Relaxed structures from a DFT study of one N2 molecule in amorphous AlN

They can include metastable forms, forms that only their symmetry keeps from distorting, and reference structures, such as a clean host or a free molecule. Many lattices were held, and may come from another functional. Learned potentials proposed many of the starting structures, and made any amorphous part.

A cell of the film with one added N2 (54 Al and 56 N atoms), relaxed in r2SCAN+rVV10:
110
Lattice="10.9752 -0.1282 -0.0879 -0.1298 10.3361 -0.1407 -0.0897 -0.1391 10.4446" pbc="T T T"
Al 9.149 2.539 -0.106
Al 2.884 6.747 0.059
N 5.572 2.526 0.201
N 6.037 5.394 0.203
N 10.486 3.854 0.279
N 10.843 8.033 0.326
Al 0.69 2.549 0.641
Al 7.069 6.818 0.567
N 3.781 8.332 0.712
Al 3.788 2.554 0.87
Al 10.763 9.916 0.914
Al 2.563 9.763 1.127
N 6.388 0.228 1.23
N 1.75 5.919 1.21
N 8.736 6.118 1.249
Al 7.562 9.312 1.194
N 8.426 2.716 1.594
Al 6.72 2.048 1.731
Al 9.369 4.439 1.691
N 3.497 0.994 1.833
Al 0.602 7.17 1.778
Al 5.399 4.915 1.919
N 6.675 7.835 2.08
N 9.119 10.031 2.117
N 3.924 3.73 2.264
Al 4.793 7.902 2.251
N 1.157 9.896 2.392
Al 5.071 0.345 2.57
N 0.503 2.333 2.601
Al 2.814 5.233 2.635
Al 9.461 1.597 2.716
Al 7.8 6.545 2.842
N 4.385 6.233 2.856
Al 1.999 1.221 3.026
N 6.898 4.95 3.275
N 5.892 1.787 3.43
N 9.905 4.623 3.486
N 0.502 7.359 3.542
N 4.531 9.264 3.482
Al 8.806 9.201 3.774
Al 4.363 2.756 3.859
Al 0.502 3.757 3.912
Al 0.63 9.131 3.935
N 8.673 7.356 4.211
N 1.927 4.947 4.285
Al 5.46 5.632 4.316
Al 10.169 6.296 4.298
N 8.685 2.138 4.432
Al 8.311 4.042 4.374
N 2.944 1.428 4.671
Al 5.837 8.858 4.771
N 7.387 9.856 4.824
Al 7.01 1.34 4.866
Al 3.368 9.875 4.865
N 10.254 9.874 4.985
N 4.79 4.106 5.083
Al 1.653 6.915 5.12
N 1.871 8.869 5.285
N 5.921 7.063 5.357
Al 10.004 1.497 5.606
N 0.379 2.999 5.664
Al 3.155 4.666 5.684
Al 7.693 6.735 5.731
N 8.35 4.947 6.043
N -0.013 6.461 6.102
N 4.621 9.366 6.148
Al 2.019 2.099 6.248
Al 8.641 9.551 6.246
N 3.124 6.427 6.306
Al 0.733 9.608 6.499
N 6.197 1.786 6.594
Al 0.047 4.677 6.602
Al 4.62 7.536 6.621
Al 5.201 3.388 6.753
N 3.238 3.276 7.092
N 8.181 7.948 7.058
N 9.215 0.818 7.206
Al 9.88 7.167 7.389
Al 5.294 0.279 7.46
N 1.342 0.848 7.534
N 10.09 3.112 7.749
Al 8.005 4.599 7.829
Al 7.617 1.484 7.867
N 10.72 8.799 7.851
N 6.058 4.537 7.995
Al 2.374 6.218 7.959
N 1.086 4.893 8.176
N 10.845 2.614 8.429
N 5.275 7.607 8.423
Al 10.569 0.327 8.497
Al 7.009 8.492 8.476
N 6.781 0.006 8.621
N 9.449 5.871 8.744
Al 2.576 3.815 8.775
N 4.13 0.155 9.013
N 7.943 2.976 8.978
Al 5.161 5.809 8.977
N 2.289 7.691 8.952
Al 2.39 0.848 9.148
N 3.456 5.346 9.283
Al 3.881 8.632 9.275
Al 0.813 8.569 9.396
Al -0.078 5.059 9.582
Al 6.334 3.67 9.679
Al 5.668 0.601 10.03
N 2.261 2.523 10.088
N 7.766 8.088 10.093
Al 9.251 7.011 10.25
N 1.368 10.093 10.18
N 10.212 0.929 10.27

A cell of the film with one added N2 (54 Al and 56 N atoms), relaxed in r2SCAN+rVV10:
110
Lattice="10.9752 -0.1282 -0.0879 -0.1298 10.3361 -0.1407 -0.0897 -0.1391 10.4446" pbc="T T T"
Al 9.3 7.126 -0.157
Al 2.634 6.579 0.033
N 5.646 2.566 0.216
N 10.563 3.975 0.196
N 5.953 5.408 0.205
N 10.654 8.14 0.533
Al 0.749 2.676 0.623
Al 7.018 6.822 0.551
N 3.683 8.209 0.615
Al 3.843 2.539 0.871
Al 10.696 9.985 0.979
Al 2.538 9.727 1.083
N 6.41 0.228 1.201
N 8.659 6.077 1.228
Al 7.576 9.31 1.212
N 8.49 2.75 1.53
N 1.775 5.919 1.452
Al 9.439 4.471 1.643
Al 6.785 2.06 1.728
N 3.521 0.95 1.782
Al 0.579 7.184 1.84
Al 5.405 4.899 1.943
N 6.654 7.837 2.081
Al 4.761 7.859 2.229
N 9.092 10.105 2.155
N 3.944 3.707 2.286
N 1.157 9.945 2.37
Al 5.095 0.343 2.541
N 0.547 2.39 2.567
Al 9.483 1.658 2.699
Al 2.866 5.228 2.732
Al 7.802 6.541 2.829
N 4.433 6.215 2.913
Al 2.037 1.256 2.988
N 6.928 4.943 3.308
N 5.914 1.778 3.413
N 9.94 4.661 3.463
N 4.547 9.251 3.453
N 0.492 7.409 3.601
Al 8.816 9.236 3.808
Al 4.392 2.754 3.883
Al 0.536 3.788 3.893
Al 0.629 9.183 3.923
N 8.679 7.364 4.198
Al 8.353 4.042 4.338
N 1.956 4.953 4.344
Al 5.502 5.626 4.343
Al 10.184 6.317 4.332
N 8.683 2.157 4.394
N 2.962 1.451 4.651
Al 5.866 8.842 4.767
Al 3.403 9.905 4.839
Al 7.031 1.346 4.854
N 7.409 9.869 4.869
N 10.27 9.92 4.991
N 4.816 4.114 5.099
Al 1.659 6.911 5.118
N 1.888 8.917 5.249
N 5.958 7.043 5.404
Al 10.003 1.547 5.582
N 0.333 2.989 5.603
Al 3.178 4.66 5.724
Al 7.752 6.757 5.736
N 8.532 4.892 6.064
N 4.652 9.362 6.137
Al 1.987 2.161 6.239
N 0.035 6.449 6.159
Al 8.71 9.617 6.31
N 3.081 6.422 6.38
Al 10.795 4.456 6.455
Al 0.723 9.702 6.488
N 6.237 1.802 6.583
Al 4.643 7.515 6.658
Al 5.225 3.384 6.763
N 8.229 7.979 7.038
N 3.298 3.239 7.076
N 9.291 0.951 7.209
Al 5.374 0.283 7.437
Al 9.921 7.192 7.421
N 1.325 0.976 7.557
N 2.146 8.962 7.586
Al 7.68 1.559 7.84
Al 8.036 4.662 7.861
Al 2.029 6.005 7.893
N 10.647 8.902 7.852
N 0.912 4.42 8.024
N 6.068 4.554 7.997
N 2.841 8.225 8.097
Al 10.645 0.478 8.477
N 5.386 7.576 8.452
Al 7.101 8.494 8.467
N 6.883 0.028 8.587
Al 2.518 3.7 8.711
N 9.345 5.902 8.719
N 8.021 3.042 8.938
N 4.253 0.182 9.044
Al 5.071 5.774 8.977
Al 2.444 0.814 9.155
N 3.318 5.354 9.169
N 1.1 6.785 9.268
Al -0.043 5.182 9.412
Al 4.244 8.692 9.433
Al 0.546 8.473 9.511
Al 6.397 3.714 9.687
Al 5.792 0.686 9.999
N 2.323 2.481 10.097
N 7.752 8.098 10.117
N 1.455 9.914 10.05
N 10.357 1.034 10.256
Al 9.18 2.499 10.26

A cell of the film with one added N2 (54 Al and 56 N atoms), relaxed in r2SCAN+rVV10:
110
Lattice="10.7429 0.1716 0.0752 0.1705 10.4716 0.0191 0.0749 0.0191 10.5014" pbc="T T T"
Al 5.034 0.649 0.09
N 8.464 3.466 0.112
Al 10.495 6.766 0.23
Al 6.949 7.572 0.311
Al 3.663 3.267 0.721
N 5.368 6.709 0.657
N 2.549 7.692 0.704
Al 7.823 0.348 0.826
N 8.451 6.437 0.81
N 10.538 8.561 0.901
Al 4.278 8.188 0.978
Al 2.539 5.946 1.216
N 5.333 3.699 1.446
N 0.672 5.657 1.409
N 7.468 9.083 1.356
N 10.552 2.681 1.689
N 2.202 10.473 1.735
Al 1.465 8.683 1.812
N 5.114 0.669 1.928
Al 9.015 8.193 1.906
Al 8.723 3.022 1.967
N 2.399 3.072 2.11
Al 0.766 3.984 2.057
Al 5.25 5.436 2.081
N 7.693 1.539 2.177
Al 5.924 2.265 2.35
Al 1.254 1.562 2.396
N 10.173 0.305 2.705
N 4.476 8.695 2.73
Al 6.177 9.568 2.748
N 3.53 5.721 2.807
Al 8.23 5.807 2.754
Al 3.803 10.451 2.843
N 9.667 9.894 2.88
Al 0.392 6.343 3.148
N 9.349 7.133 3.392
N 8.64 4.138 3.479
N 6.494 5.858 3.451
N 1.563 7.816 3.526
Al 2.786 4.191 3.595
Al 3.492 7.349 3.75
N 0.797 4.611 3.874
Al 7.551 1.182 4.046
N 0.881 1.605 4.233
N 6.217 2.485 4.193
N 7.041 9.952 4.312
Al 6.814 4.2 4.36
N 3.762 0.515 4.641
Al 10.167 3.341 4.601
N 8.984 1.819 4.995
N 3.422 3.215 4.999
Al 10.434 0.68 5.144
Al 2.411 1.659 5.217
Al 6.036 6.608 5.161
Al 9.166 7.672 5.162
Al 4.849 2.051 5.254
N 4.554 7.747 5.316
Al 0.997 8.164 5.303
N 10.132 9.333 5.311
Al 0.887 5.222 5.673
N 2.595 5.887 5.767
Al 4.031 9.532 5.789
N 5.84 4.875 5.97
Al 6.844 9.287 5.987
N 10.635 6.924 6.126
N 7.493 7.488 6.105
Al 3.732 4.526 6.242
N 10.705 3.885 6.397
N 2.295 8.918 6.434
Al 3.308 7.262 6.684
Al 8.81 1.653 6.79
Al 9.689 9.739 7.039
N 10.51 0.811 7.08
N 2.376 1.4 7.101
N 5.325 9.755 7.136
N 5.305 2.297 7.203
N 7.931 10.49 7.174
Al 1.224 2.836 7.429
Al 6.4 3.876 7.469
Al 1.622 10.344 7.51
Al 6.093 0.749 7.749
N 8.128 2.99 7.824
N 2.826 3.937 7.776
Al 9.663 4.163 7.923
Al 7.348 6.646 7.866
Al 10.299 7.038 7.974
Al 3.649 2.304 8.167
N 8.964 5.802 8.413
N 3.88 7.235 8.473
N 9.675 8.759 8.573
Al 5.085 8.672 8.656
N 6.366 5.2 8.832
Al 7.964 9.549 8.859
N 0.393 3.399 9.022
N 6.866 8.093 9.013
Al 1.858 4.772 9.119
N 0.941 6.487 9.085
N 1.644 9.703 9.269
Al 2.283 7.832 9.39
Al 7.989 2.143 9.481
N 6.737 0.724 9.641
Al 4.743 5.846 9.601
Al 10.604 9.751 9.905
N 3.672 1.762 9.99
Al 7.989 5.118 9.966
N 9.365 0.843 10.131
N 4.482 9.546 10.181
Al 2.699 0.098 10.364
Al 10.279 2.61 10.403
N 3.255 4.897 10.35

A cell of the film with one added N2 (54 Al and 56 N atoms), relaxed in r2SCAN+rVV10:
110
Lattice="10.7429 0.1716 0.0752 0.1705 10.4716 0.0191 0.0749 0.0191 10.5014" pbc="T T T"
Al 5.015 0.653 0.105
Al 10.506 6.783 0.268
Al 6.962 7.591 0.329
Al 3.622 3.273 0.735
N 5.386 6.718 0.665
N 2.53 7.679 0.744
Al 7.833 0.316 0.846
N 8.455 6.443 0.818
Al 4.265 8.178 1
N 10.507 8.628 0.986
Al 2.508 5.911 1.248
N 0.654 5.639 1.433
N 7.483 9.078 1.417
N 10.634 2.43 1.509
N 5.317 3.683 1.459
Al 8.846 2.876 1.839
N 2.237 10.441 1.757
N 5.122 0.658 1.941
Al 9 8.154 1.937
Al 1.448 8.702 1.855
N 2.326 3.131 2.089
Al 0.485 3.947 2.113
Al 5.253 5.432 2.058
N 7.718 1.509 2.19
Al 1.327 1.561 2.32
Al 5.938 2.248 2.34
Al 8.307 5.693 2.722
N 4.501 8.676 2.748
N 3.555 5.72 2.827
Al 6.185 9.568 2.777
Al 3.815 10.423 2.85
N 9.248 4.15 3.047
Al 0.4 6.331 3.171
N 9.326 7.107 3.418
N 6.528 5.749 3.479
N 1.569 7.812 3.545
Al 2.736 4.193 3.57
Al 3.484 7.351 3.759
N 0.879 4.647 3.926
Al 7.567 1.183 4.049
N 0.854 1.583 4.146
N 6.174 2.451 4.197
N 7.027 9.972 4.342
Al 6.256 4.208 4.477
N 3.722 0.501 4.641
Al 10.298 3.304 4.563
Al 10.393 0.666 5.05
N 8.986 1.876 4.965
N 3.407 3.213 4.988
Al 2.365 1.66 5.185
N 8.067 4.47 5.239
Al 5.999 6.659 5.21
Al 9.159 7.689 5.164
N 10.108 9.346 5.232
Al 4.798 1.981 5.27
N 4.53 7.775 5.326
Al 0.999 8.185 5.305
Al 0.886 5.259 5.698
N 8.693 5.193 5.836
N 2.567 5.923 5.833
Al 4.008 9.543 5.811
Al 6.836 9.319 6.015
N 5.58 4.939 6.053
N 7.468 7.509 6.137
N 10.648 6.984 6.155
Al 3.659 4.538 6.261
N 10.752 3.867 6.392
N 2.286 8.931 6.454
Al 3.307 7.281 6.718
Al 8.821 1.673 6.766
N 10.51 0.811 7.018
Al 9.696 9.74 6.997
N 2.376 1.401 7.084
N 5.292 2.294 7.207
N 5.314 9.77 7.151
N 7.938 10.514 7.174
Al 1.26 2.856 7.424
Al 6.335 3.899 7.497
Al 1.606 10.356 7.508
Al 6.09 0.756 7.765
N 8.106 3.007 7.797
N 2.831 3.931 7.808
Al 9.678 4.164 7.929
Al 7.395 6.713 7.936
Al 10.334 7.062 7.998
Al 3.642 2.292 8.18
N 9.005 5.82 8.461
N 3.901 7.259 8.499
N 9.706 8.768 8.546
Al 5.107 8.697 8.684
N 6.392 5.236 8.84
Al 8.035 9.637 8.891
N 0.401 3.404 8.99
N 6.91 8.166 9.05
Al 1.861 4.777 9.143
N 0.956 6.508 9.123
N 1.637 9.716 9.283
Al 7.949 2.135 9.445
Al 2.304 7.843 9.424
N 6.689 0.748 9.644
Al 4.748 5.865 9.609
Al 10.607 9.729 9.917
N 9.273 0.753 10.026
N 3.648 1.759 10.006
Al 8.028 5.107 9.979
N 4.471 9.541 10.206
Al 10.312 2.512 10.275
Al 2.691 0.092 10.384
N 3.269 4.912 10.36
N 8.58 3.44 10.55

A cell of the film with one added N2 (54 Al and 56 N atoms), relaxed in r2SCAN+rVV10:
110
Lattice="10.7071 0.0089 -0.0502 0.0083 10.5959 -0.0357 -0.0521 -0.0339 10.4276" pbc="T T T"
Al 9.736 8.93 0.043
Al 1.831 9.584 0.042
N 4.449 5.43 0.109
Al 3.621 7.255 0.067
Al 4.606 9.978 0.191
Al 6.039 1.765 0.363
N 5.091 8.239 0.424
N 4.103 1.983 0.537
N 0.103 6.041 0.452
Al 6.815 8.669 0.518
Al 3.632 3.826 0.846
Al 0.531 4.229 0.788
Al 8.91 6.191 0.76
N 6.699 3.402 1.001
Al 8.592 3.265 1.112
N 8.422 8.003 1.155
N 0.533 9.001 1.16
N 3.16 10.025 1.323
N 6.469 10.577 1.275
Al 8.476 0.295 1.454
Al 0.901 7.222 1.665
N 2.804 7.109 1.814
Al 4.263 5.963 1.989
Al 3.24 1.125 2.052
N 8.64 4.895 2.055
N 8.985 1.893 2.256
N 3.628 4.374 2.603
Al 6.967 4.405 2.654
Al 3.189 8.705 2.691
N 0.584 3.99 2.781
N 5.885 5.875 2.773
Al 0.588 10.043 2.771
Al 8.93 8.236 2.968
N 9.396 10.045 2.989
N 1.543 1.205 3.124
N 10.4 7.024 3.054
Al 5.682 10.412 3.055
Al 10.649 2.291 3.2
Al 9.954 5.233 3.288
N 4.504 1.229 3.407
N 4.816 8.804 3.641
Al 8.531 0.918 3.841
Al 2.191 4.389 3.755
Al 5.928 7.283 3.915
N 1.659 8.976 3.888
Al 4.912 4.55 4.179
N 6.633 3.534 4.322
N 6.889 0.364 4.43
N 7.669 7.949 4.4
Al 3.027 1.525 4.509
Al 0.8 7.418 4.51
Al 5.781 1.887 4.739
N 9.493 1.993 4.943
N 3.395 3.357 4.943
N 9.328 5.091 5.049
N 1.662 5.785 4.962
N 4.896 6.164 5.267
Al 8.35 3.538 5.384
Al 4.3 9.17 5.417
Al 8.633 6.786 5.519
Al 1.865 9.606 5.634
Al 7.309 9.554 5.581
N 1.267 2.594 5.736
N 3.3 0.168 5.784
N 0.704 3.541 5.949
Al 3.143 6.258 6.009
N 10.35 7.467 5.979
Al 0.155 5.56 6.194
N 2.859 8.132 6.266
N 5.799 8.934 6.447
Al 9.762 0.928 6.48
N 5.291 2.056 6.59
Al 5.791 7.038 6.627
Al 3.829 3.287 6.732
N 0.572 10.27 6.707
N 8.557 10.144 6.907
N 7.552 6.608 7.034
Al 10.073 8.903 7.131
N 8.148 3.516 7.285
Al 4.13 0.767 7.365
N 3.156 4.916 7.434
Al 1.257 0.936 7.891
N 2.767 2.14 7.917
Al 6.522 2.609 7.873
N 10.378 1.891 7.951
Al 7.397 5.041 7.966
N 0.266 5.052 8.047
Al 3.182 8.32 8.048
N 4.731 7.18 8.177
Al 5.584 8.861 8.335
Al 9.721 3.557 8.374
Al 1.855 4.108 8.439
N 5.819 4.247 8.513
Al 4.447 5.436 8.617
Al 8.105 7.387 8.665
N 4.11 9.992 8.681
Al 7.872 10.556 8.728
N 9.878 8.003 8.804
N 6.672 1.319 9.128
N 7.178 8.891 9.149
Al 0.462 6.681 9.19
N 2.099 7.821 9.438
N 7.779 5.794 9.69
N 1.346 0.598 9.752
Al 10.316 1.387 9.781
Al 2.641 1.919 9.784
N 9.13 0.048 10.194
N 2.006 3.659 10.248
N 9.852 3.171 10.259
Al 6.26 4.79 10.287

A cell of the film with one added N2 (54 Al and 56 N atoms), relaxed in r2SCAN+rVV10:
110
Lattice="10.6413 0.0324 0.0757 0.0326 10.4312 -0.0131 0.0766 -0.0125 10.5771" pbc="T T T"
Al 8.034 2.404 0.242
N 0.079 7.597 0.153
Al 9.366 9.014 0.228
N 3.702 2.489 0.42
N 0.283 4.578 0.428
Al 3.347 9.015 0.419
Al 9.643 6.093 0.59
N 0.858 1.315 0.917
Al 5.595 2.254 0.905
N 4.957 9.457 0.951
N 6.978 3.64 1.179
N 3.067 5.26 1.33
Al 0.118 3.018 1.454
N 5.978 6.111 1.606
Al 7.134 7.594 1.672
N 9.086 2.114 1.778
Al 1.335 5.23 1.917
Al 0.594 8.153 1.855
Al 3.139 3.352 2.018
N 2.227 9.037 1.983
N 9.726 9.428 2.047
Al 10.138 0.718 2.18
Al 1.933 0.388 2.347
N 8.622 6.41 2.262
N 6.025 1.391 2.521
Al 7.287 5.001 2.488
Al 4.427 5.661 2.524
Al 5.552 10.034 2.494
N 1.402 3.556 2.74
Al 7.616 2.289 3.017
N 0.718 6.616 2.987
N 6.932 8.89 2.969
N 3.061 1.556 3.05
N 9.467 4.238 3.132
N 4.519 3.892 3.262
Al 4.682 2.02 3.524
Al 8.48 9.611 3.506
Al 3.124 8.469 3.55
N 0.494 0.744 3.77
Al 9.63 6.854 3.84
N 3.726 6.682 3.937
N 10.235 4.361 3.955
N 4.473 9.555 3.964
Al 1.747 2.287 4.096
N 7.292 3.959 4.187
N 8.226 0.975 4.316
Al 1.895 6.507 4.476
Al 6.037 8.577 4.531
N 9.344 8.548 4.722
Al 5.55 3.929 4.804
N 1.787 8.367 4.881
Al 0.323 9.45 4.925
Al 9.823 1.337 5.197
N 5.128 1.955 5.318
N 6.484 6.996 5.347
Al 4.414 0.017 5.561
Al 6.844 1.062 5.592
N 9.386 6.099 5.644
Al 4.755 6.535 5.565
Al 8.477 4.445 5.661
N 6.189 9.83 5.853
N 2.067 2.574 5.962
N 9.737 2.962 6.031
N 1.612 5.465 5.969
Al 8.183 7.525 5.959
Al 0.689 3.852 6.398
N 4.695 4.625 6.399
N 10.603 0.19 6.52
Al 3.91 2.731 6.535
Al 2.354 8.478 6.636
N 3.033 10.257 6.78
Al 0.184 6.343 6.895
N 3.735 7.243 6.975
Al 1.55 1.097 7.082
Al 3.049 5.51 7.181
N 7.757 4.225 7.348
N 7.336 1.213 7.396
Al 8.619 2.488 7.516
Al 6.911 9.73 7.501
N 0.779 8.005 7.634
N 8.277 8.398 7.648
Al 6.103 4.902 7.844
Al 9.977 9.322 7.762
N 10.668 4.842 8.037
N 4.335 1.908 8.164
Al 3.902 0.071 8.416
Al 4.644 7.694 8.578
N 5.47 9.433 8.646
Al 6.179 1.99 8.683
N 1.351 2.117 8.813
Al 9.002 4.558 8.769
N 2.849 4.692 8.884
N 5.964 6.451 8.885
Al 1.067 4.013 9.241
Al 7.6 7.329 9.154
N 9.193 2.676 9.324
N 5.835 3.79 9.314
Al 4.062 3.333 9.373
Al 1.309 8.485 9.43
N 10.21 9.998 9.461
Al 10.514 1.33 9.684
N 2.644 10.108 9.7
N 3.126 7.602 9.787
N 8.356 5.767 9.941
N 6.709 1.211 10.286
Al 2.375 1.389 10.28
Al 3.103 5.903 10.255
Al 6.306 9.8 10.327
Al 6.564 5.111 10.525
N 7.672 8.495 10.619

A cell of the film with one added N2 (54 Al and 56 N atoms), relaxed in r2SCAN+rVV10:
110
Lattice="10.6413 0.0324 0.0757 0.0326 10.4312 -0.0131 0.0766 -0.0125 10.5771" pbc="T T T"
Al 6.592 4.979 0.055
N 0.053 7.598 0.142
N 7.543 8.476 0.078
Al 9.339 9.011 0.221
Al 7.992 2.412 0.266
Al 3.299 9.162 0.349
N 3.612 2.501 0.406
N 0.332 4.574 0.427
N 4.86 7.86 0.465
Al 9.684 6.051 0.563
Al 5.237 1.575 0.837
N 0.864 1.325 0.935
N 4.787 10.177 0.868
N 7.198 3.694 1.271
N 3.045 5.255 1.373
Al 0.091 3.031 1.5
N 4.696 7.45 1.523
N 6.112 6.001 1.731
Al 7.312 7.495 1.733
N 9.119 2.123 1.801
Al 0.599 8.163 1.84
Al 3.102 3.375 2.05
Al 1.297 5.225 1.992
N 2.242 9.067 1.954
N 9.708 9.421 2.035
Al 10.148 0.709 2.182
N 8.752 6.329 2.292
Al 1.948 0.423 2.361
N 6.025 1.422 2.546
Al 5.549 10.073 2.521
Al 7.444 4.964 2.567
Al 4.436 5.639 2.59
Al 7.616 2.35 2.939
N 1.241 3.611 2.871
N 6.898 8.863 2.908
N 0.767 6.652 3.007
N 3.046 1.638 3.06
N 4.513 3.923 3.333
Al 4.688 2.089 3.537
Al 3.103 8.437 3.54
Al 8.457 9.61 3.492
N 0.514 0.715 3.768
Al 9.703 6.816 3.859
N 4.46 9.534 3.924
N 3.729 6.667 3.999
Al 1.707 2.312 4.135
N 7.407 3.947 4.178
N 8.22 0.963 4.277
Al 1.918 6.497 4.515
Al 6.018 8.539 4.506
N 9.326 8.529 4.696
Al 5.637 3.957 4.821
N 1.78 8.369 4.882
Al 0.309 9.441 4.919
Al 9.818 1.337 5.148
N 5.152 1.956 5.32
N 6.496 6.965 5.31
Al 4.411 0.022 5.52
Al 6.853 1.045 5.559
Al 8.568 4.422 5.615
N 9.444 6.072 5.61
Al 4.765 6.514 5.596
N 6.176 9.809 5.82
Al 8.195 7.491 5.937
N 2.093 2.573 5.984
N 9.794 2.974 5.96
N 1.627 5.454 5.995
Al 0.721 3.845 6.411
N 4.729 4.624 6.417
N 10.58 0.197 6.505
Al 3.94 2.741 6.538
Al 2.347 8.488 6.633
N 3.039 10.271 6.745
Al 0.195 6.334 6.897
N 3.717 7.245 6.971
Al 1.538 1.095 7.071
Al 3.064 5.503 7.203
N 7.785 4.22 7.298
N 7.349 1.202 7.363
Al 8.642 2.483 7.469
Al 6.889 9.714 7.476
N 0.744 8.019 7.602
N 8.259 8.384 7.633
Al 9.942 9.33 7.737
Al 6.139 4.91 7.85
N 10.663 4.837 8.04
N 4.363 1.935 8.181
Al 3.898 0.104 8.377
Al 4.604 7.684 8.569
N 5.443 9.431 8.646
Al 6.224 2.022 8.671
N 1.289 2.118 8.782
Al 8.99 4.544 8.754
N 5.96 6.485 8.797
N 2.845 4.682 8.9
Al 7.574 7.306 9.146
Al 1.06 3.991 9.232
N 9.151 2.675 9.309
N 5.895 3.806 9.327
Al 4.114 3.369 9.414
Al 1.25 8.501 9.395
N 10.167 9.996 9.45
N 2.579 10.145 9.603
Al 10.454 1.338 9.665
N 2.992 7.615 9.745
N 8.364 5.767 9.936
N 6.748 1.2 10.248
Al 2.309 1.414 10.235
Al 2.917 5.906 10.281
Al 6.308 9.809 10.291

A cell of the film with one added N2 (54 Al and 56 N atoms), relaxed in r2SCAN+rVV10:
110
Lattice="10.48 -0.0149 0.0319 -0.0149 10.6329 0.0614 0.0319 0.0614 10.5229" pbc="T T T"
N 10.122 2.23 0.057
N 4.513 6.887 0.079
Al 6.406 7.112 0.098
N 7.035 8.85 0.106
N 5.466 4.045 0.196
Al 3.662 0.268 0.311
Al 0.798 0.851 0.35
Al 9.506 5.534 0.612
N 10.187 9.844 0.709
N 7.55 0.835 0.93
N 8.242 4.229 0.902
N 9.226 7.233 1.064
N 3.058 9.333 1.175
Al 2.14 4.236 1.3
Al 8.33 9.638 1.267
Al 4.6 2.987 1.584
Al 9.614 3.188 1.558
N 4.623 1.109 1.703
Al 6.667 4.555 1.718
N 0.379 4.851 1.744
Al 1.302 6.638 1.693
N 6.474 6.353 1.893
Al 4.557 6.57 1.908
N 1.45 0.946 2.103
N 2.905 5.765 2.196
Al 6.464 1.44 2.309
Al 0.69 9.818 2.31
Al 8.084 7.083 2.474
N 2.986 3.188 2.554
N 6.033 3.262 2.753
N 1.136 8.029 2.864
Al 2.975 8.722 2.91
N 7.767 8.902 3.005
Al 3.201 1.263 3.074
N 4.546 7.714 3.339
N 9.698 2.951 3.401
Al 5.976 8.818 3.448
Al 0.453 1.538 3.574
Al 10.292 4.787 3.618
Al 2.82 4.652 3.767
N 7.299 0.984 3.923
N 9.048 6.258 3.896
N 10.204 10.333 3.92
Al 10.244 7.754 4.098
N 2.746 10.064 4.173
Al 8.425 10.166 4.322
Al 8.271 2.452 4.521
Al 5.471 3.486 4.504
N 4.436 1.867 4.604
N 1.213 5.122 4.817
N 4.209 4.866 5.042
Al 4.763 6.69 4.989
Al 5.849 0.788 5.111
N 1.439 1.614 5.147
N 5.605 9.577 5.053
N 7.233 3.855 5.231
Al 1.119 10.144 5.205
Al 7.931 5.625 5.336
Al 3.813 9.441 5.513
Al 1.701 6.828 5.694
N 0.474 8.18 5.671
N 6.515 6.795 5.829
Al 3.138 1.662 5.873
N 3.408 7.629 5.902
N 9.023 1.929 6.185
Al 6.75 8.66 6.188
N 8.338 9.599 6.153
Al 0.288 1.654 6.615
Al 0.494 4.673 6.628
N 6.291 1.224 6.797
N 9.127 5.169 6.772
N 3.656 0.066 6.92
Al 8.18 3.435 6.919
Al 3.562 4.642 6.864
Al 9.942 8.994 7.025
Al 7.961 0.626 7.065
N 0.642 10.472 7.139
N 3.479 2.817 7.384
N 6.136 4.241 7.446
N 1.838 5.839 7.38
N 0.689 3.109 7.746
Al 6.07 6.598 7.748
Al 3.213 7.205 7.688
Al 4.851 1.469 7.839
N 6.154 8.506 7.938
N 5.764 3.299 7.969
N 4.402 5.834 8.055
Al 2.165 10.36 8.201
Al 4.691 9.588 8.277
Al 8.974 6.214 8.369
N 9.417 8.053 8.572
N 3.074 8.737 8.679
N 8.057 0.149 8.844
Al 2.251 2.758 8.817
N 8.178 3.065 8.798
Al 7.791 8.946 8.895
Al 9.968 3.464 9.136
N 7.223 6.071 9.159
Al 1.402 5.703 9.281
N 4.963 0.383 9.391
N 10.128 5.253 9.44
N 2.225 0.996 9.613
Al 7.213 4.266 9.837
Al 8.537 1.536 9.947
Al 4.273 5.234 9.857
N 2.54 4.319 9.965
Al 6.544 10.664 10.211
Al 10.29 8.214 10.348
N 1.439 7.198 10.406
Al 3.079 8.116 10.422
